Relaxed structures: amorphous SiO2/HfO2 with an oxide layer of 75% Nb and 25% Ti

Each slab has the added oxide between SiO2 below and HfO2 above. Learned potentials melted, quenched and relaxed it. DFT then relaxed only its middle, for up to 12 steps.

A slab (Hf24Nb6O115Si24Ti2), relaxed in r2SCAN:
171
Lattice="10.5 0 0 0 10.5 0 0 0 30" pbc="T T F"
O 0.493 5.216 5.32
O 2.573 7.153 5.508
O 10.473 7.84 5.762
O 10.097 2.412 5.923
Si 1.056 6.641 5.945
O 5.292 7.533 6.027
O 3.752 9.564 6.06
O 7.954 8.522 6.173
Si 0.107 3.94 6.312
O 7.368 5.939 6.387
Si 3.743 7.962 6.36
O 5.491 1.182 6.526
Si 6.806 7.455 6.643
O 10.063 10.273 6.65
Si 9.496 8.738 6.715
O 2.925 1.389 6.798
Si 4.159 0.345 6.952
Si 9.605 1.288 7.031
O 1.523 3.655 7.016
O 8.011 1.134 7.06
O 6.892 3.44 7.18
O 9.396 4.462 7.249
Si 7.82 4.749 7.413
Si 6.64 1.864 7.457
O 1.114 6.364 7.537
Si 2.595 2.684 7.689
O 3.295 7.754 7.924
O 3.906 3.559 8.008
O 6.683 7.696 8.255
O 9.544 8.254 8.276
O 10.08 1.79 8.525
O 5.128 5.672 8.476
O 4.412 10.347 8.488
Si 2.109 6.927 8.669
O 7.615 5.301 8.931
O 6.284 1.548 9.023
O 2.072 2.208 9.125
Si 4.027 4.717 9.129
Si 6.416 6.373 9.139
O 2.725 5.638 9.406
Si 5.224 0.543 9.708
Si 0.548 2.339 9.706
Si 10.15 7.82 9.707
O 1.281 7.9 9.652
O 0.204 3.882 10.054
O 9.797 6.316 10.195
O 5.959 9.876 10.548
O 4.308 4.043 10.559
O 4.351 1.404 10.748
O 6.314 6.625 10.712
O 9.531 8.841 10.78
O 0.453 1.507 11.088
Si 10.35 5.08 11.086
Si 4.056 2.771 11.546
O 1.194 5.593 11.877
O 2.554 2.689 12.147
Si 6.211 9.686 12.124
O 9.262 4.572 12.187
Si 6.678 6.811 12.272
Si 8.94 8.753 12.277
O 7.786 9.891 12.432
Si 1.178 1.881 12.509
O 8.22 7.285 12.513
O 5.093 3.106 12.748
O 5.845 8.165 12.665
O 3.329 7.673 12.879
O 5.137 10.44 13.036
O 6.193 5.554 13.136
O 1.486 0.517 13.306
Nb 2.334 6.247 13.268
O 10.138 8.97 13.308
O 0.24 2.845 13.409
Si 9.477 3.857 13.662
Si 5.189 4.404 13.724
O 3.674 5.015 13.9
O 8.156 3.112 14.217
Nb 4.414 9.134 14.34
O 1.194 6.835 14.542
Nb 0.833 9.74 14.614
O 9.885 4.971 14.768
O 2.574 9.058 14.816
O 5.676 3.864 15.159
O 5.492 8.077 15.389
O 4.531 0.083 15.477
O 7.671 0.623 15.519
O 0.052 0.559 15.589
Nb 7.133 2.36 15.746
Nb 10.095 6.513 15.916
O 10.122 8.558 15.929
O 8.296 6.566 16.471
Hf 9.031 10.177 16.704
O 5.536 2.124 16.844
Ti 3.651 0.797 16.942
O 5.191 5.842 16.917
Hf 6.471 7.313 17.023
Hf 4.595 3.989 17.137
O 2.32 10.122 17.082
O 2.93 2.526 17.165
O 8.118 2.78 17.213
O 0.72 6.093 17.226
O 7.505 9.108 17.376
O 9.24 0.118 18.581
O 3.258 4.603 18.639
O 4.028 0.435 18.681
O 5.699 3.948 18.782
O 3.231 7.717 18.825
O 5.963 8.019 18.875
O 0.792 4.252 19.04
O 0.743 8.022 19.013
O 1.229 0.898 19.084
Hf 2.094 2.716 19.122
Hf 1.871 6.16 19.136
Hf 2.284 9.553 19.102
O 6.7 0.703 19.235
Hf 7.35 2.82 19.19
Ti 7.41 9.42 19.369
O 8.297 4.547 19.513
O 8.538 7.617 19.457
Hf 4.983 0.759 20.436
Hf 10.131 0.753 20.388
O 8.869 2.308 20.42
O 3.6 2.534 20.386
Hf 4.642 7.729 20.417
Hf 9.911 4.155 20.48
Hf 4.617 4.449 20.473
Nb 9.97 8.01 20.454
O 3.248 6.028 20.705
O 3.592 9.567 20.662
O 0.405 6.142 20.779
O 8.795 9.627 20.796
O 0.817 2.553 20.937
O 6.077 2.612 20.917
O 5.836 6.033 20.918
O 6.104 9.449 20.904
O 0.84 9.563 20.901
O 4.853 0.804 22.569
O 10.104 0.801 22.565
O 4.853 4.308 22.571
O 10.105 4.302 22.561
O 4.853 7.804 22.572
O 10.102 7.801 22.562
O 2.133 0.8 22.768
O 7.383 0.8 22.755
O 2.135 4.299 22.765
O 7.384 4.3 22.756
O 2.134 7.802 22.767
O 7.38 7.798 22.763
Hf 6.268 2.55 23.046
Hf 1.021 6.05 23.047
Hf 1.02 9.549 23.05
Hf 6.268 9.55 23.049
Hf 1.021 2.55 23.05
Hf 6.266 6.048 23.054
Hf 8.854 0.798 24.147
Hf 8.856 4.297 24.146
Hf 8.857 7.796 24.148
Hf 3.607 0.8 24.157
Hf 3.606 4.3 24.158
Hf 3.606 7.8 24.159
O 4.903 2.553 24.523
O 10.152 2.553 24.521
O 10.152 6.047 24.518
O 4.903 6.051 24.533
O 10.153 9.546 24.521
O 4.905 9.553 24.527
O 7.71 2.548 24.57
O 2.461 2.55 24.582
O 7.711 6.046 24.576
O 2.46 6.051 24.578
O 2.462 9.551 24.581
O 7.712 9.551 24.571

A slab (Hf24Nb6O115Si24Ti2), relaxed in r2SCAN:
171
Lattice="10.5 0 0 0 10.5 0 0 0 30" pbc="T T F"
O 1.396 0.926 5.48
O 4.021 1.155 5.522
O 2.792 8.955 5.527
O 6.609 2.054 5.675
O 0.823 3.657 5.785
Si 2.76 0.124 5.94
O 9.337 1.757 5.927
O 4.261 6.503 5.977
O 4.731 3.863 6.05
Si 0.438 2.083 6.17
Si 5.057 2.26 6.208
O 1.676 6.366 6.374
Si 2.963 7.455 6.357
O 9.622 5.495 6.587
Si 7.914 2.068 6.68
Si 0.707 5.04 6.724
Si 5.08 5.308 6.775
O 6.716 5.609 6.788
O 8.079 3.522 7.385
Si 8.201 5.135 7.357
O 2.84 0.066 7.559
O 0.707 1.94 7.752
O 5.08 1.998 7.821
O 3.342 8.028 7.835
O 7.493 1.018 7.871
O 5.368 9.921 8.134
O 1.086 4.467 8.236
O 4.499 5.243 8.304
Si 3.788 9.513 8.328
Si 6.01 0.874 8.55
O 8.447 5.785 8.814
Si 0.792 3.009 8.955
O 9.592 8.217 9.622
O 9.903 2.9 9.789
Si 4.338 5.663 9.893
O 1.982 2.686 9.97
Si 8.756 6.851 9.965
O 3.57 9.635 9.953
O 9.962 0.303 10.109
O 6.188 0.643 10.122
O 4.01 7.199 10.205
O 7.308 7.322 10.495
O 3.173 4.831 10.618
O 6.199 3.01 10.8
Si 9.707 9.367 10.783
Si 9.704 1.713 10.877
O 5.602 5.407 10.855
Si 4.036 8.551 11.078
Si 2.206 3.726 11.199
O 9.609 6.259 11.2
Si 6.669 1.563 11.344
O 8.254 1.723 11.518
O 0.796 4.416 11.618
O 8.257 9.445 11.564
Si 7.086 8.328 11.736
O 5.53 8.758 11.738
Si 6.06 4.23 11.832
O 0.406 9.064 11.836
O 0.206 1.82 12.12
Si 0.062 5.652 12.324
O 2.981 8.533 12.316
O 2.652 2.835 12.457
O 7.463 4.715 12.509
O 6.045 1.137 12.757
Si 1.646 9.294 12.867
O 2.121 0.336 13
Si 1.523 1.819 13.042
O 5.209 3.689 13.09
O 1.236 6.465 13.107
O 7.544 7.596 13.148
O 9.649 5.5 13.711
Nb 7.629 5.917 13.97
Ti 5.758 2.288 14.187
O 5.649 6.088 14.221
O 1.157 8.931 14.385
O 1.066 2.343 14.487
Nb 0.895 6.153 15.04
O 7.116 3.325 15.069
O 4.32 2.123 15.22
O 6.755 0.809 15.428
O 2.757 6.55 15.413
O 5.303 8.786 15.367
Nb 4.638 6.975 15.474
O 8.033 6.113 15.759
O 0.453 4.614 15.951
O 10.407 7.294 16.087
Nb 0.587 9.371 16.238
Si 6.002 10.073 16.153
O 9.399 1.969 16.329
Nb 0.787 2.488 16.373
O 1.363 0.666 16.536
Nb 7.637 2.518 16.706
O 2.541 3.234 16.746
O 5.198 6.152 16.932
O 9.476 9.74 16.944
O 4.78 0.313 16.976
Ti 4.095 2.273 17.041
O 5.659 3.2 17.413
O 6.794 9.473 17.436
O 8.317 3.983 17.531
Hf 8.925 5.949 17.566
O 1.681 8.754 17.554
O 0.581 2.96 18.368
O 7.341 1.293 18.526
O 0.225 5.83 18.622
O 8.918 7.704 18.59
O 3.533 1.118 18.741
O 7.163 5.902 18.718
O 3.664 3.639 18.843
Hf 5.285 4.996 18.783
O 3.429 6.046 18.776
Hf 5.463 10.305 18.914
Hf 1.818 4.575 19.043
Hf 8.688 9.83 18.977
O 0.132 0.257 19.092
Hf 2.07 10.087 19.122
O 3.992 9.01 19.34
O 6.813 9.144 19.855
Hf 0.087 2.024 20.233
O 9.032 3.27 20.287
O 5.686 3.528 20.253
Hf 0 7.218 20.253
Hf 3.435 7.301 20.292
Hf 7.41 7.263 20.268
O 1.683 8.474 20.261
Hf 3.728 2.317 20.38
Hf 7.355 2.319 20.358
O 1.822 3.295 20.571
O 5.378 6.361 20.558
O 8.786 0.767 20.723
O 5.395 0.914 20.675
O 1.829 5.959 20.735
O 9.163 8.682 20.659
O 2.058 0.783 20.789
O 8.942 6.037 20.834
O 0.166 1.933 22.41
O 3.676 1.933 22.412
O 7.166 1.933 22.413
O 0.171 7.184 22.41
O 3.674 7.182 22.411
O 7.168 7.184 22.411
O 0.171 4.653 22.599
O 3.672 4.652 22.601
O 7.175 4.653 22.603
O 0.166 9.904 22.613
O 3.67 9.903 22.61
O 7.164 9.902 22.612
Hf 1.918 0.515 22.894
Hf 5.418 0.52 22.899
Hf 8.915 0.516 22.896
Hf 1.922 5.767 22.888
Hf 5.423 5.77 22.888
Hf 8.922 5.768 22.889
Hf 0.168 3.18 23.993
Hf 3.67 3.181 23.995
Hf 7.17 3.182 23.997
Hf 0.167 8.427 24
Hf 3.669 8.428 23.999
Hf 7.165 8.427 24
O 1.918 1.881 24.366
O 5.419 1.885 24.376
O 8.916 1.882 24.369
O 1.919 4.323 24.413
O 5.421 4.327 24.414
O 8.923 4.325 24.419
O 1.918 7.128 24.366
O 5.419 7.13 24.37
O 8.919 7.13 24.368
O 1.918 9.571 24.422
O 5.415 9.574 24.428
O 8.914 9.572 24.424

A slab (Hf24Nb6O115Si24Ti2), relaxed in r2SCAN:
171
Lattice="10.5 0 0 0 10.5 0 0 0 30" pbc="T T F"
O 1.267 0.123 5.468
O 2.345 2.781 5.64
O 0.49 7.967 5.573
O 6.557 0.323 5.663
O 9.202 10.196 5.709
O 3.813 0.568 5.78
O 9.549 5.747 5.961
Si 0.176 9.542 6.04
Si 2.338 1.19 6.098
O 1.743 5.409 6.126
O 5.148 8.707 6.069
O 7.135 4.186 6.286
Si 5.132 10.328 6.326
O 4.388 4.452 6.354
Si 0.481 6.482 6.359
O 7.004 6.656 6.382
Si 2.765 4.144 6.495
Si 7.849 10.387 6.594
Si 8.097 5.47 6.662
Si 6.256 7.944 7.001
Si 5.749 4.013 7.177
O 7.51 8.94 7.264
O 1.971 1.234 7.681
O 5.652 2.505 7.731
O 0.181 9.492 7.655
O 7.8 0.941 7.855
O 0.517 6.892 7.933
O 5.297 0.058 7.951
O 2.685 3.723 8.066
O 8.501 5.274 8.237
O 5.387 7.601 8.331
Si 6.307 1.23 8.503
O 5.978 4.854 8.567
Si 0.326 8.301 8.723
Si 2.272 2.344 8.811
Si 7.349 5.175 9.357
O 0.842 2.543 9.553
O 9.533 8.274 9.719
O 1.628 8.654 9.705
Si 5.834 7.516 9.877
O 3.369 2.141 10.005
O 7.188 6.633 10.013
O 6.092 1.145 10.086
O 6.193 9.04 10.213
O 7.619 4.089 10.498
O 3.848 10.016 10.5
Si 5.417 10.318 10.774
O 4.733 6.846 10.855
Si 2.394 9.448 10.904
Si 0.503 2.921 11.084
O 10.388 4.409 11.09
O 3.85 4.394 11.236
Si 9.239 8.224 11.323
O 1.539 0.201 11.457
Si 3.385 2.866 11.491
O 10.026 1.795 11.74
O 9.955 6.889 11.875
O 1.85 2.916 11.993
Si 4.589 5.635 11.952
O 7.742 8.22 11.963
O 9.773 9.607 11.966
Si 7.29 4.109 12.105
O 2.609 8.529 12.248
Si 0.159 0.403 12.299
Si 9.963 5.346 12.34
O 5.819 10.434 12.342
O 6.995 2.53 12.425
O 6.029 5.068 12.42
O 4.286 2.148 12.648
O 8.536 4.788 12.878
O 3.746 6.195 13.216
O 0.562 5.21 13.5
Nb 6.938 8.997 13.492
Nb 5.866 1.679 13.718
O 5.412 8.047 13.727
O 0.327 0.458 13.911
Nb 3.35 7.992 13.866
O 6.823 0.223 14.489
O 8.366 8.591 14.612
O 6.738 3.095 14.829
O 1.895 7.436 14.877
O 3.675 9.556 14.94
Ti 1.095 5.737 15.119
O 4.643 1.891 15.517
Ti 0.016 0.964 15.628
O 10.079 2.642 15.632
O 2.567 4.789 15.653
O 5.339 5.164 16.228
O 6.464 7.777 16.195
O 10.347 5.32 16.268
Hf 3.726 0.345 16.436
O 1.645 0.366 16.435
O 9.17 0.073 16.637
Nb 6.091 3.279 16.589
Hf 8.118 8.757 16.635
Si 5.723 6.591 16.909
O 7.738 4.158 17.044
O 4.157 7.096 17.026
Nb 3.292 5.124 17.332
Hf 9.658 3.763 17.367
O 8.939 7.428 17.706
O 6.522 1.915 17.854
O 4.48 3.625 17.869
O 3.016 1.607 17.987
O 0.035 1.887 17.962
O 1.876 6.599 17.952
O 4.387 9.742 18.029
O 2.038 4.084 18.29
O 7.225 9.747 18.276
O 6.429 6.266 18.365
Nb 1.411 0.755 18.544
Hf 8.592 0.843 18.558
O 1.651 9.325 18.648
Hf 3.331 8.006 18.709
O 8.512 2.737 19.038
O 10.055 4.94 19.015
O 3.779 5.981 19.271
Hf 8.493 6.323 19.303
O 10.082 10.469 19.545
Hf 3.476 2.82 19.644
Hf 1.313 5.687 19.712
Hf 5.821 9.95 19.741
O 4.967 1.311 19.968
Hf 6.646 2.72 19.974
O 4.894 8.146 20.035
O 10.156 7.171 20.129
Hf 5.57 6.035 20.224
O 2.139 1.143 20.264
O 5.039 3.987 20.296
Hf 0.477 8.878 20.292
O 7.449 0.763 20.394
O 7.422 4.687 20.373
O 7.45 7.528 20.504
O 2.175 7.706 20.491
O 2.295 4.19 20.631
O 1.027 2.538 22.148
O 6.271 6.037 22.139
O 6.274 9.533 22.147
O 6.274 2.543 22.154
O 1.019 6.042 22.152
O 1.02 9.532 22.154
O 3.551 2.536 22.347
O 8.8 2.54 22.342
O 3.545 6.037 22.341
O 3.548 9.535 22.342
O 8.798 6.04 22.351
O 8.799 9.541 22.355
Hf 2.436 0.786 22.633
Hf 7.687 0.79 22.638
Hf 2.435 4.287 22.631
Hf 7.684 4.29 22.632
Hf 2.43 7.787 22.636
Hf 7.686 7.789 22.632
Hf 5.02 2.537 23.737
Hf 10.271 2.539 23.731
Hf 5.021 6.036 23.724
Hf 10.269 6.039 23.739
Hf 5.02 9.534 23.73
Hf 10.272 9.538 23.741
O 1.065 0.789 24.104
O 6.313 0.786 24.105
O 1.064 4.29 24.104
O 6.314 4.294 24.104
O 1.063 7.789 24.114
O 6.313 7.783 24.1
O 3.873 0.785 24.16
O 9.124 0.795 24.166
O 3.873 4.288 24.158
O 9.122 4.287 24.161
O 3.873 7.787 24.157
O 9.121 7.79 24.166

A slab (Hf24Nb6O115Si24Ti2), relaxed in r2SCAN:
171
Lattice="10.5 0 0 0 10.5 0 0 0 30" pbc="T T F"
O 7.506 3.908 5.348
O 5.923 6.235 5.537
O 10.264 2.8 5.625
Si 8.931 3.667 6.134
Si 6.281 4.722 6.109
O 4.933 3.802 6.181
O 3.517 6.931 6.166
O 5.306 8.948 6.179
O 1.143 0.468 6.255
O 2.437 2.69 6.262
O 9.44 5.187 6.444
Si 5.055 7.336 6.403
O 4.754 1.205 6.473
Si 0.943 2.064 6.54
O 1.452 8.335 6.661
Si 3.985 2.627 6.81
O 1.377 5.684 6.986
Si 4.836 10.209 7.138
Si 2.263 7.018 7.169
Si 1.723 9.815 7.24
O 8.547 2.899 7.517
O 6.855 5.044 7.598
O 3.308 9.922 7.565
Si 10.419 5.594 7.665
O 5.298 7.05 7.99
O 0.447 2.175 8.11
O 3.798 2.827 8.414
O 10.167 6.987 8.441
O 5.816 10.239 8.444
Si 6.586 6.3 8.582
O 7.691 7.498 8.648
Si 9.658 3 8.695
O 2.628 7.058 8.75
O 1.031 9.946 8.662
O 10.247 4.505 8.847
Si 9.057 7.462 9.532
O 9.179 2.099 9.932
Si 5.701 0.108 10.028
Si 4.016 2.61 9.984
O 6.285 5.932 10.118
O 9.638 8.846 10.142
O 5.339 1.691 10.165
Si 0.649 9.476 10.166
Si 2.489 7.013 10.338
O 2.735 1.764 10.462
O 7.491 3.873 10.632
O 8.766 6.375 10.723
O 4.152 3.977 10.85
O 1.632 8.307 10.761
O 7.123 10.396 10.797
O 1.961 5.531 10.891
O 4.634 9.779 10.991
Si 7.473 5.433 11.093
O 3.927 6.786 11.125
O 0.784 0.212 11.217
Si 8.55 2.825 11.216
Si 3.459 5.254 11.569
Si 1.946 1.223 11.755
O 9.723 3.774 11.767
Si 7.24 0.411 12.34
O 8.038 1.814 12.347
O 1.395 2.5 12.571
Si 4.436 10.198 12.58
O 3.008 0.436 12.718
O 7.211 5.421 12.668
O 5.736 0.635 12.912
Ti 0.227 3.773 13.21
O 3.558 5.105 13.186
O 0.67 5.548 13.315
O 8.053 9.903 13.281
O 10.031 8.238 13.775
O 4.52 9.071 13.758
O 8.849 4.027 14.147
O 7.521 7.444 14.147
O 2.277 7.943 14.232
Si 8.531 8.701 14.218
Nb 7.517 5.571 14.56
Nb 0.696 6.928 14.561
O 0.384 2.89 14.941
O 5.796 5.057 14.884
Si 3.676 8.362 14.936
Nb 3.737 5.087 15.117
O 3.267 3.236 15.321
O 9.559 6.198 15.442
O 2.024 5.664 15.555
O 4.44 7.075 15.58
O 8.566 9.116 15.803
Nb 9.041 3.216 15.908
O 8.172 1.594 16.081
O 2.126 0.888 16.233
Nb 1.8 2.625 16.305
O 3.288 9.209 16.287
O 7.799 4.411 16.376
O 0.59 8.073 16.477
O 7.191 6.787 16.75
O 4.231 4.993 17.075
Hf 9.139 7.291 17.101
O 0.074 0.121 17.168
Nb 1.637 9.546 17.222
Hf 8.683 0.081 17.282
O 10.411 3.327 17.285
Ti 5.498 6.467 17.312
O 2.279 3.264 18.06
O 8.808 8.851 18.38
O 9.816 6.086 18.509
O 5.186 7.805 18.497
O 2.087 8.335 18.733
O 2.419 0.214 18.753
O 5.479 0.085 18.944
O 5.684 5.39 18.908
Hf 0.513 4.282 19.017
Hf 3.857 4.346 19.108
O 2.174 5.554 19.148
O 8.872 0.83 19.154
Hf 3.967 9.317 19.272
O 9.123 4.044 19.796
O 3.921 2.515 20.052
O 0.665 2.65 20.228
Hf 8.97 9.377 20.326
Hf 2.015 1.214 20.45
O 7.625 7.733 20.384
Hf 5.588 1.305 20.479
O 7.032 2.595 20.46
Hf 8.988 6.128 20.47
Hf 5.683 6.673 20.495
Hf 1.815 7.052 20.469
Hf 8.923 2.22 20.59
O 10.41 7.872 20.56
O 3.802 7.857 20.68
O 4.074 5.263 20.916
O 3.783 0.044 20.987
O 0.305 0.066 20.962
O 0.434 5.408 20.959
O 7.211 5.365 21.06
O 7.384 10.465 21.066
O 2.073 1.285 22.616
O 5.574 1.289 22.616
O 9.075 1.284 22.617
O 2.072 6.532 22.6
O 5.57 6.536 22.599
O 9.076 6.533 22.603
O 2.073 4.003 22.8
O 5.575 4.007 22.803
O 9.077 4.003 22.798
O 2.073 9.257 22.807
O 5.575 9.261 22.81
O 9.073 9.257 22.807
Hf 0.326 5.119 23.082
Hf 3.823 5.119 23.081
Hf 7.327 5.119 23.079
Hf 0.323 10.371 23.099
Hf 3.824 10.371 23.098
Hf 7.325 10.373 23.1
Hf 2.074 2.534 24.198
Hf 5.575 2.537 24.198
Hf 9.076 2.537 24.197
Hf 2.072 7.778 24.189
Hf 5.573 7.779 24.189
Hf 9.073 7.781 24.19
O 0.327 1.238 24.575
O 3.825 1.237 24.573
O 7.325 1.239 24.575
O 0.324 3.681 24.616
O 3.823 3.68 24.614
O 7.327 3.682 24.613
O 0.327 6.483 24.558
O 3.822 6.482 24.557
O 7.322 6.484 24.553
O 0.322 8.925 24.62
O 3.822 8.923 24.618
O 7.324 8.925 24.622

A slab (Hf24Nb6O115Si24Ti2), relaxed in r2SCAN:
171
Lattice="10.5 0 0 0 10.5 0 0 0 30" pbc="T T F"
O 0.204 5.249 5.47
O 2.096 7.242 5.604
O 9.776 2.42 5.725
O 10 7.893 5.826
O 7.37 8.236 5.809
O 7.091 1.838 5.871
O 4.869 7.239 5.939
O 8.949 10.359 5.934
Si 0.604 6.722 6.091
Si 10.411 3.842 6.307
Si 8.625 1.405 6.357
Si 3.409 7.758 6.448
Si 8.78 8.806 6.407
O 4.255 3.054 6.475
O 3.461 9.398 6.473
Si 6.324 7.329 6.661
Si 5.748 2.313 6.758
O 1.421 3.504 6.89
O 7.015 5.874 6.85
O 9.135 4.276 7.22
O 5.224 0.851 7.279
Si 2.862 2.906 7.397
Si 3.783 0.12 7.504
O 2.651 1.291 7.466
O 6.499 3.457 7.63
Si 7.624 4.631 7.674
O 0.657 6.54 7.708
O 3.221 7.095 7.926
O 8.755 1.414 8
O 6.136 8.044 8.125
O 8.639 8.682 8.056
Si 1.826 6.92 8.75
O 3.176 3.6 8.855
Si 7.291 8.768 9.015
O 3.758 9.966 8.965
O 7.843 4.937 9.238
O 7.026 10.352 9.263
Si 8.234 0.956 9.423
O 1.707 8.366 9.545
O 1.867 5.686 9.799
O 9.489 0.196 10.113
O 7.922 2.34 10.203
Si 2.437 4.215 10.158
Si 2.951 9.246 10.185
Si 7.711 3.92 10.518
O 7.45 8.173 10.498
O 1.286 3.203 10.725
O 6.211 3.905 11.115
O 3.698 8.158 11.13
O 2.689 0.025 11.168
O 3.576 4.355 11.28
O 8.79 4.46 11.597
Si 9.534 0.098 11.723
O 5.384 6.278 11.657
Si 5.035 4.716 11.834
Si 7.321 8.796 12.01
O 7.964 10.304 12.147
O 10.144 1.511 12.209
Si 0.87 2.572 12.184
O 10.383 9.332 12.25
Si 4.665 7.593 12.298
O 5.79 8.752 12.51
Si 3.192 0.673 12.577
O 10.465 6.348 12.634
O 4.638 1.375 12.764
Si 9.719 4.917 12.834
O 2.136 1.866 12.876
O 8.206 7.84 12.95
O 0.383 3.821 13.089
O 5.011 4.291 13.415
Ti 9.973 7.927 13.358
O 4.037 7.022 13.693
O 3.153 9.926 13.651
O 7.555 2.7 14.118
Hf 5.532 2.341 14.238
O 8.839 5.029 14.201
O 0.947 8.596 14.554
Si 2.167 9.646 14.883
Hf 4.605 5.659 15.042
O 6.305 0.605 15.055
O 2.846 4.438 15.184
O 9.267 7.699 15.226
O 1.557 0.556 15.321
O 6.301 6.868 15.321
Nb 7.996 3.88 15.468
O 6.179 4.268 15.607
O 9.279 0.223 15.743
O 4.464 2.267 15.945
O 10.363 3.278 15.997
O 0.817 6.06 16.152
O 2.647 8.831 16.246
Nb 1.46 4.351 16.349
Nb 7.754 7.283 16.303
Nb 7.551 0.42 16.353
Hf 0.506 7.993 16.538
Hf 0.285 1.289 16.64
O 7.968 2.367 16.815
O 7.257 9.099 16.837
O 8.322 5.516 16.867
O 3.936 6.123 16.946
O 1.992 2.412 17.136
O 4.292 10.427 17.444
Nb 3.731 1.762 17.576
O 9.41 7.993 17.714
O 0.899 9.944 17.708
O 2.037 4.642 18.245
Nb 2.831 9.399 18.238
O 1.703 7.564 18.281
O 7.55 0.468 18.396
O 6.908 7.187 18.389
Ti 3.137 6.202 18.506
O 10.095 1.6 18.593
O 6.968 4.048 18.586
Hf 8.118 2.378 18.945
O 4.48 2.793 18.886
O 10.359 5.792 18.919
O 2.626 0.641 19.018
Hf 8.366 5.643 18.996
O 4.031 8.082 19.049
Hf 8.101 9.035 18.999
O 4.4 5.621 19.74
O 9.259 3.826 19.784
Hf 0.738 0.509 19.961
Hf 0.726 4.216 19.988
Hf 0.304 7.57 20.007
O 9.729 9.633 19.957
Hf 5.64 3.954 20.067
O 8.836 7.299 20.088
Hf 5.653 7.377 20.055
O 6.707 9.044 20.429
O 1.725 9.197 20.371
O 1.429 2.383 20.531
O 6.903 2.381 20.531
O 6.832 5.694 20.557
O 1.653 5.938 20.576
O 0.386 0.551 22.178
O 5.634 0.55 22.179
O 0.385 4.05 22.175
O 5.634 4.051 22.18
O 5.635 7.549 22.177
O 0.384 7.556 22.177
O 8.164 0.548 22.378
O 2.914 0.555 22.372
O 8.162 4.047 22.374
O 2.913 4.053 22.374
O 2.913 7.556 22.369
O 8.163 7.551 22.375
Hf 1.799 2.304 22.66
Hf 7.048 2.297 22.664
Hf 1.799 5.805 22.657
Hf 7.049 5.799 22.662
Hf 1.796 9.305 22.658
Hf 7.048 9.3 22.663
Hf 9.636 0.549 23.766
Hf 4.382 0.551 23.764
Hf 9.636 4.049 23.761
Hf 4.385 4.052 23.765
Hf 4.383 7.553 23.761
Hf 9.635 7.552 23.763
O 0.43 2.303 24.134
O 5.679 2.3 24.137
O 0.431 5.804 24.131
O 5.681 5.804 24.137
O 0.427 9.305 24.133
O 5.673 9.3 24.131
O 3.237 2.304 24.189
O 8.489 2.3 24.191
O 3.239 5.805 24.184
O 8.491 5.799 24.186
O 3.232 9.304 24.188
O 8.484 9.301 24.196
